Relaxed point defects in ScSbTe3 (R3m)

Each is one defect in a periodic cell, named by the atoms that it adds and removes. Nearby atoms may have rearranged, and its site needn't be the most stable one. Unless it was free, the lattice is the bulk crystal's, which may come from another functional.

One Te vacancy (Sb12Sc12Te35), relaxed in r2SCAN+rVV10:
59
Lattice="12.5975 0 0 2.0996 8.4854 10.2041 -18.8963 -6.061 10.2041" pbc="T T T"
Sb -2.105 -1.227 2.131
Sb 2.396 -1.253 2.189
Sb 5.991 -1.266 2.198
Te 2.143 1.149 3.784
Te 6.257 1.16 3.78
Te 10.485 1.186 3.795
Te -10.462 -3.614 6.839
Te -6.32 -3.647 6.831
Te -0.002 -0.001 6.833
Te 2.079 3.641 6.822
Te 6.297 3.644 6.819
Te 10.516 3.646 6.822
Te -2.106 -3.628 6.864
Te -4.228 0.025 6.88
Te 4.225 0.021 6.879
Sc 6.306 6.066 8.347
Sc -8.408 -4.888 8.403
Sc -12.554 -4.812 8.352
Sc -4.221 -4.843 8.366
Sc -6.301 -1.28 8.352
Sc -2.1 -1.197 8.38
Sc 2.103 -1.199 8.377
Sc 0 2.415 8.379
Sc -4.175 2.482 8.371
Sc 4.179 2.472 8.368
Sc 2.094 6.062 8.364
Sc 10.503 6.072 8.36
Te 4.19 4.882 10.126
Te 8.408 4.89 10.131
Te -12.591 -2.418 10.171
Te -8.383 -2.417 10.183
Te -4.221 -2.408 10.171
Te -2.105 1.215 10.163
Te 2.101 1.21 10.167
Te -6.3 1.324 10.233
Te -0.002 4.846 10.158
Te 2.104 8.47 10.185
Sb -6.303 3.492 12.248
Sb -10.518 -3.688 12.302
Sb -6.296 -3.699 12.319
Sb -14.688 -3.635 12.333
Sb 0.008 0.051 12.322
Sb -2.119 3.692 12.323
Sb 2.127 3.696 12.319
Sb -8.423 -0.062 12.352
Sb -4.177 -0.05 12.354
Te -6.299 -1.26 14.01
Te -14.687 -1.209 14.021
Te -10.519 -1.237 14.003
Te -8.375 2.42 13.979
Te -4.231 2.422 13.978
Te 0 2.469 13.995
Te -2.206 6.088 13.972
Te 2.203 6.088 13.966
Te -14.706 1.233 17.033
Te -10.491 1.241 17.032
Te -6.296 1.216 17.028
Te -12.592 2.442 20.353
Te -8.401 2.413 20.386
